Relaxed structures from a DFT study of CH3CC adsorbed on Si-terminated Mo3Si(110)

They can include metastable forms and reference structures, such as a clean host or a free molecule. Learned potentials proposed many of the starting structures, and made any amorphous part.

A slab (C3H3Mo48Si24), relaxed in rev-vdW-DF2 with the first 32 atoms held:
78
Lattice="11.9807 0 0 -3.9936 11.2955 0 0 0 22.5" pbc="T T F"
Si 5.99 0 6
Si 9.984 1.412 6
Si 1.997 2.824 6
Si 5.99 4.236 6
Si -1.997 5.648 6
Si 1.997 7.06 6
Si 5.99 8.472 6
Si -1.997 9.884 6
Mo 0.499 0.706 6.865
Mo 3.494 0.706 6.865
Mo -0.499 3.53 6.865
Mo 8.486 3.53 6.865
Mo 4.493 6.354 6.865
Mo 7.488 6.354 6.865
Mo 0.499 9.178 6.865
Mo 3.494 9.178 6.865
Mo 7.987 0.706 7.729
Mo 5.99 2.118 7.729
Mo 3.994 3.53 7.729
Mo 1.997 4.942 7.729
Mo 0 6.354 7.729
Mo -1.997 7.766 7.729
Mo 7.987 9.178 7.729
Mo 5.99 10.589 7.729
Mo 1.498 2.118 8.594
Mo 10.483 2.118 8.594
Mo 6.489 4.942 8.594
Mo 9.485 4.942 8.594
Mo 2.496 7.766 8.594
Mo 5.491 7.766 8.594
Mo -1.498 10.589 8.594
Mo 1.498 10.589 8.594
Si 0.007 0.014 9.437
Si 3.984 1.396 9.444
Si 7.997 2.837 9.439
Si -0.011 4.225 9.423
Si 4.007 5.658 9.438
Si 7.981 7.042 9.432
Si 0 8.476 9.43
Si 3.984 9.872 9.431
Mo 9.421 0.624 10.322
Mo 6.551 0.788 10.32
Mo 5.438 3.441 10.32
Mo 2.544 3.611 10.316
Mo 1.457 6.284 10.314
Mo -2.55 9.099 10.308
Mo 6.542 9.264 10.319
Mo -1.445 6.425 10.351
Mo 1.998 0.703 11.158
Mo -0.004 2.102 11.17
Mo 9.988 3.535 11.151
Mo 7.978 4.93 11.173
Mo 5.989 6.355 11.158
Mo 4.001 7.778 11.167
Mo 2.006 9.175 11.157
Mo -0.001 10.573 11.171
Mo 4.445 2.055 12.106
Mo 7.533 2.177 12.115
Mo 0.458 4.871 12.075
Mo 3.579 5.005 12.074
Mo 8.396 7.712 12.063
Mo -0.431 7.836 12.142
Mo 4.448 10.534 12.113
Mo 7.533 10.651 12.109
Si 6.033 0.064 12.689
Si 9.938 1.355 12.693
Si 2.041 2.886 12.692
Si 5.945 4.159 12.697
Si 6.028 8.548 12.695
Si -2.054 9.823 12.688
Si 9.943 5.708 12.75
Si 2.041 7.006 12.779
C 0.52 6.395 13.587
C -0.802 6.546 14.03
C -1.238 7.014 15.396
H -2.276 7.379 15.381
H -0.579 7.821 15.756
H -1.177 6.183 16.117

A slab (C3H3Mo48Si24), relaxed in rev-vdW-DF2 with the first 32 atoms held:
78
Lattice="11.9807 0 0 -3.9936 11.2955 0 0 0 22.5" pbc="T T F"
Si 5.99 0 6
Si 9.984 1.412 6
Si 1.997 2.824 6
Si 5.99 4.236 6
Si -1.997 5.648 6
Si 1.997 7.06 6
Si 5.99 8.472 6
Si -1.997 9.884 6
Mo 0.499 0.706 6.865
Mo 3.494 0.706 6.865
Mo -0.499 3.53 6.865
Mo 8.486 3.53 6.865
Mo 4.493 6.354 6.865
Mo 7.488 6.354 6.865
Mo 0.499 9.178 6.865
Mo 3.494 9.178 6.865
Mo 7.987 0.706 7.729
Mo 5.99 2.118 7.729
Mo 3.994 3.53 7.729
Mo 1.997 4.942 7.729
Mo 0 6.354 7.729
Mo -1.997 7.766 7.729
Mo 7.987 9.178 7.729
Mo 5.99 10.589 7.729
Mo 1.498 2.118 8.594
Mo 10.483 2.118 8.594
Mo 6.489 4.942 8.594
Mo 9.485 4.942 8.594
Mo 2.496 7.766 8.594
Mo 5.491 7.766 8.594
Mo -1.498 10.589 8.594
Mo 1.498 10.589 8.594
Si 0.009 0.014 9.438
Si 3.979 1.401 9.432
Si 7.997 2.836 9.437
Si -0.006 4.222 9.424
Si 3.998 5.649 9.43
Si 7.975 7.045 9.444
Si 0.005 8.488 9.438
Si 3.986 9.871 9.431
Mo 9.428 0.618 10.322
Mo 6.553 0.784 10.319
Mo 5.435 3.453 10.308
Mo 1.446 6.292 10.314
Mo -1.436 6.425 10.316
Mo -2.562 9.097 10.32
Mo 6.546 9.263 10.32
Mo 2.546 3.603 10.351
Mo 1.989 0.693 11.172
Mo 0.003 2.123 11.151
Mo 9.97 3.521 11.17
Mo 7.984 4.942 11.158
Mo 5.975 6.347 11.171
Mo 3.988 7.774 11.156
Mo 2.007 9.189 11.167
Mo 0.001 10.588 11.157
Mo 4.472 2.014 12.063
Mo 7.531 2.181 12.109
Mo 0.448 4.88 12.078
Mo 3.537 5.029 12.143
Mo 8.443 7.699 12.106
Mo -0.468 7.867 12.074
Mo 4.455 10.528 12.113
Mo 7.528 10.651 12.115
Si 6.05 0.061 12.695
Si 9.945 1.349 12.693
Si 2.067 2.806 12.748
Si 5.951 4.162 12.688
Si -1.952 5.71 12.693
Si 6.036 8.533 12.689
Si -2.054 9.815 12.697
Si 1.932 7.088 12.777
C 1.863 5.453 13.588
C 2.44 4.254 14.028
H 3.705 3.134 15.386
C 3.016 3.991 15.397
H 3.554 4.88 15.764
H 2.206 3.771 16.111

A slab (C3H3Mo48Si24), relaxed in rev-vdW-DF2 with the first 32 atoms held:
78
Lattice="11.9807 0 0 -3.9936 11.2955 0 0 0 22.5" pbc="T T F"
Si 5.99 0 6
Si 9.984 1.412 6
Si 1.997 2.824 6
Si 5.99 4.236 6
Si -1.997 5.648 6
Si 1.997 7.06 6
Si 5.99 8.472 6
Si -1.997 9.884 6
Mo 0.499 0.706 6.865
Mo 3.494 0.706 6.865
Mo -0.499 3.53 6.865
Mo 8.486 3.53 6.865
Mo 4.493 6.354 6.865
Mo 7.488 6.354 6.865
Mo 0.499 9.178 6.865
Mo 3.494 9.178 6.865
Mo 7.987 0.706 7.729
Mo 5.99 2.118 7.729
Mo 3.994 3.53 7.729
Mo 1.997 4.942 7.729
Mo 0 6.354 7.729
Mo -1.997 7.766 7.729
Mo 7.987 9.178 7.729
Mo 5.99 10.589 7.729
Mo 1.498 2.118 8.594
Mo 10.483 2.118 8.594
Mo 6.489 4.942 8.594
Mo 9.485 4.942 8.594
Mo 2.496 7.766 8.594
Mo 5.491 7.766 8.594
Mo -1.498 10.589 8.594
Mo 1.498 10.589 8.594
Si 0.01 0.013 9.44
Si 3.994 1.411 9.42
Si 7.998 2.842 9.443
Si -0.015 4.226 9.441
Si 3.999 5.653 9.43
Si 7.984 7.049 9.43
Si 0.009 8.483 9.438
Si 3.988 9.869 9.442
Mo 9.431 0.621 10.322
Mo 6.548 0.784 10.308
Mo 2.526 3.585 10.313
Mo 1.448 6.273 10.313
Mo -1.443 6.439 10.321
Mo -2.561 9.091 10.321
Mo 6.553 9.267 10.323
Mo 5.452 3.47 10.358
Mo 1.988 0.706 11.149
Mo 6.009 6.376 11.136
Mo -0.002 2.106 11.179
Mo 9.984 3.53 11.164
Mo 7.997 4.968 11.176
Mo 4 7.773 11.169
Mo 2 9.176 11.164
Mo -0.007 10.566 11.164
Mo 4.356 1.978 12.044
Mo 7.541 2.192 12.079
Mo 0.446 4.875 12.09
Mo 3.582 5.019 12.08
Mo 8.447 7.707 12.122
Mo -0.437 7.825 12.103
Mo 4.438 10.531 12.11
Mo 7.533 10.656 12.116
Si 6.02 0.084 12.694
Si 9.922 1.347 12.694
Si -1.939 5.717 12.697
Si 1.97 6.978 12.701
Si 6.036 8.539 12.692
Si -2.042 9.817 12.688
Si 2.015 2.929 12.815
Si 6.028 4.198 12.794
C 3.745 3.263 13.573
C 4.564 4.316 14.036
H 4.926 6.119 15.165
C 4.435 5.142 15.282
H 3.375 5.304 15.536
H 4.912 4.623 16.131

A slab (C3H3Mo48Si24), relaxed in rev-vdW-DF2 with the first 32 atoms held:
78
Lattice="11.9807 0 0 -3.9936 11.2955 0 0 0 22.5" pbc="T T F"
Si 5.99 0 6
Si 9.984 1.412 6
Si 1.997 2.824 6
Si 5.99 4.236 6
Si -1.997 5.648 6
Si 1.997 7.06 6
Si 5.99 8.472 6
Si -1.997 9.884 6
Mo 0.499 0.706 6.865
Mo 3.494 0.706 6.865
Mo -0.499 3.53 6.865
Mo 8.486 3.53 6.865
Mo 4.493 6.354 6.865
Mo 7.488 6.354 6.865
Mo 0.499 9.178 6.865
Mo 3.494 9.178 6.865
Mo 7.987 0.706 7.729
Mo 5.99 2.118 7.729
Mo 3.994 3.53 7.729
Mo 1.997 4.942 7.729
Mo 0 6.354 7.729
Mo -1.997 7.766 7.729
Mo 7.987 9.178 7.729
Mo 5.99 10.589 7.729
Mo 1.498 2.118 8.594
Mo 10.483 2.118 8.594
Mo 6.489 4.942 8.594
Mo 9.485 4.942 8.594
Mo 2.496 7.766 8.594
Mo 5.491 7.766 8.594
Mo -1.498 10.589 8.594
Mo 1.498 10.589 8.594
Si 0.01 0.011 9.439
Si 3.982 1.399 9.438
Si 7.99 2.828 9.427
Si -0.007 4.231 9.441
Si 3.995 5.663 9.435
Si 7.984 7.041 9.438
Si 0.005 8.476 9.432
Si 3.983 9.876 9.427
Mo 9.424 0.623 10.317
Mo 6.546 0.788 10.323
Mo 5.431 3.441 10.317
Mo 2.541 3.628 10.31
Mo 1.422 6.288 10.321
Mo -2.537 9.09 10.313
Mo 6.555 9.265 10.318
Mo -1.431 6.431 10.358
Mo 4.005 7.782 11.139
Mo 1.998 0.714 11.155
Mo -0.001 2.118 11.169
Mo 9.97 3.506 11.155
Mo 7.954 4.916 11.155
Mo 5.983 6.352 11.153
Mo 1.994 9.181 11.164
Mo -0.003 10.583 11.168
Mo 4.433 2.051 12.107
Mo 7.524 2.179 12.11
Mo 3.544 5.022 12.092
Mo 8.395 7.707 12.059
Mo 4.444 10.521 12.101
Mo 7.536 10.651 12.116
Mo 0.412 4.87 12.21
Mo -0.444 7.831 12.232
Si 6.03 0.064 12.693
Si 9.933 1.336 12.692
Si 2.042 2.894 12.698
Si 5.922 4.162 12.694
Si 9.901 5.654 12.68
Si 2.017 7.009 12.67
Si 6.025 8.541 12.694
Si -2.053 9.851 12.685
C -0.33 5.953 13.706
C -1.24 6.886 14.11
H -2.597 8.056 15.307
C -1.742 7.379 15.429
H -0.937 7.937 15.935
H -2.036 6.539 16.078

A slab (C3H3Mo48Si24), relaxed in rev-vdW-DF2 with the first 32 atoms held:
78
Lattice="11.9807 0 0 -3.9936 11.2955 0 0 0 22.5" pbc="T T F"
Si 5.99 0 6
Si 9.984 1.412 6
Si 1.997 2.824 6
Si 5.99 4.236 6
Si -1.997 5.648 6
Si 1.997 7.06 6
Si 5.99 8.472 6
Si -1.997 9.884 6
Mo 0.499 0.706 6.865
Mo 3.494 0.706 6.865
Mo -0.499 3.53 6.865
Mo 8.486 3.53 6.865
Mo 4.493 6.354 6.865
Mo 7.488 6.354 6.865
Mo 0.499 9.178 6.865
Mo 3.494 9.178 6.865
Mo 7.987 0.706 7.729
Mo 5.99 2.118 7.729
Mo 3.994 3.53 7.729
Mo 1.997 4.942 7.729
Mo 0 6.354 7.729
Mo -1.997 7.766 7.729
Mo 7.987 9.178 7.729
Mo 5.99 10.589 7.729
Mo 1.498 2.118 8.594
Mo 10.483 2.118 8.594
Mo 6.489 4.942 8.594
Mo 9.485 4.942 8.594
Mo 2.496 7.766 8.594
Mo 5.491 7.766 8.594
Mo -1.498 10.589 8.594
Mo 1.498 10.589 8.594
Si 0.003 0.004 9.427
Si 3.977 1.403 9.437
Si 7.995 2.837 9.439
Si -0.002 4.227 9.441
Si 3.996 5.654 9.432
Si 7.979 7.044 9.438
Si 0.014 8.478 9.435
Si 3.99 9.871 9.427
Mo 9.427 0.621 10.317
Mo 6.55 0.797 10.318
Mo 5.423 3.462 10.312
Mo 1.461 6.26 10.321
Mo -1.419 6.428 10.31
Mo -2.56 9.091 10.317
Mo 6.548 9.258 10.323
Mo 2.547 3.618 10.358
Mo 2.009 9.193 11.139
Mo 1.983 0.665 11.155
Mo -0.018 2.097 11.155
Mo 9.985 3.529 11.168
Mo 7.994 4.946 11.155
Mo 5.985 6.348 11.169
Mo 3.998 7.763 11.165
Mo 0.001 10.582 11.153
Mo 4.468 2.011 12.057
Mo 7.53 2.183 12.116
Mo 8.443 7.687 12.107
Mo -0.44 7.839 12.092
Mo 4.445 10.52 12.101
Mo 7.534 10.643 12.11
Mo 0.462 4.835 12.21
Mo 3.539 5.015 12.232
Si 6.045 0.055 12.694
Si 9.929 1.339 12.692
Si 2.031 2.747 12.68
Si 5.978 4.171 12.685
Si -1.946 5.714 12.698
Si 1.943 7.061 12.67
Si 6.038 8.53 12.693
Si -2.043 9.794 12.694
C 1.729 4.496 13.706
C 2.912 3.947 14.11
H 4.47 3.062 15.306
C 3.54 3.632 15.429
H 3.785 4.574 15.948
H 2.849 3.061 16.068
